Relaxed surfaces of NbGeSb (P4/nmm)

Miller indices refer to the conventional cell with roughly a = 3.7 Å, c = 8.3 Å. A slab's termination, or an adsorbate's site, needn't be the most stable one. Unless it was free, the lattice is the bulk crystal's, which may come from another functional.

A (001) slab (2 Ge, 2 Nb and 2 Sb atoms), relaxed in RPBE:
6
Lattice="3.7744 0 0 0 3.7744 0 0 0 21.211" pbc="T T F"
Sb 2.831 2.831 7.365
Nb 0.944 0.944 8.579
Ge 2.831 0.944 10.606
Ge 0.944 2.831 10.606
Nb 2.831 2.831 12.632
Sb 0.944 0.944 13.846

A (001) slab with O added as an adsorbate (4 Ge, 4 Nb, 1 O and 4 Sb atoms), relaxed in RPBE with the first 8 atoms held:
13
Lattice="3.7744 3.7744 0 -3.7744 3.7744 0 0 0 21.211" pbc="T T F"
Sb -0.944 2.831 6.115
Sb 2.831 2.831 6.115
Nb 0.944 0.944 7.329
Nb 0.944 4.718 7.329
Ge -0.944 0.944 9.356
Ge -2.831 2.831 9.356
Ge 0.944 2.831 9.356
Ge -0.944 4.718 9.356
Nb -0.977 3.009 11.44
Nb -0.977 6.427 11.44
O -1.688 4.718 12.32
Sb 1.079 4.718 12.73
Sb 0.084 0.944 13.257

A (001) slab with O added as an adsorbate (4 Ge, 4 Nb, 1 O and 4 Sb atoms), relaxed in RPBE with the first 8 atoms held:
13
Lattice="3.7744 3.7744 0 -3.7744 3.7744 0 0 0 21.211" pbc="T T F"
Sb -0.944 2.831 6.115
Sb 2.831 2.831 6.115
Nb 0.944 0.944 7.329
Nb 0.944 4.718 7.329
Ge -0.944 0.944 9.356
Ge -2.831 2.831 9.356
Ge 0.944 2.831 9.356
Ge -0.944 4.718 9.356
Nb -0.944 2.888 11.437
Nb -0.944 6.548 11.437
O -0.944 4.718 12.347
Sb 0.479 0.944 13.098
Sb 1.408 4.718 13.098

A (001) slab with O added as an adsorbate (4 Ge, 4 Nb, 1 O and 4 Sb atoms), relaxed in RPBE with the first 8 atoms held:
13
Lattice="3.7744 3.7744 0 -3.7744 3.7744 0 0 0 21.211" pbc="T T F"
Sb -0.944 2.831 6.115
Sb 2.831 2.831 6.115
Nb 0.944 0.944 7.329
Nb 0.944 4.718 7.329
Ge -0.944 0.944 9.356
Ge -2.831 2.831 9.356
Ge 0.944 2.831 9.356
Ge -0.944 4.718 9.356
Nb -0.944 2.831 11.366
Nb 2.831 2.83 11.506
Sb 0.944 0.943 12.838
Sb 0.944 4.717 12.838
O -0.944 2.831 13.283

A (001) slab (4 Ge, 4 Nb and 4 Sb atoms), relaxed in RPBE with the first 8 atoms held:
12
Lattice="3.7744 3.7744 0 -3.7744 3.7744 0 0 0 21.211" pbc="T T F"
Sb -0.944 2.831 6.115
Sb 2.831 2.831 6.115
Nb 0.944 0.944 7.329
Nb 0.944 4.718 7.329
Ge -0.944 0.944 9.356
Ge -2.831 2.831 9.356
Ge 0.944 2.831 9.356
Ge -0.944 4.718 9.356
Nb -0.947 2.831 11.379
Nb 2.828 2.83 11.379
Sb 0.94 0.944 12.606
Sb 0.939 4.718 12.593
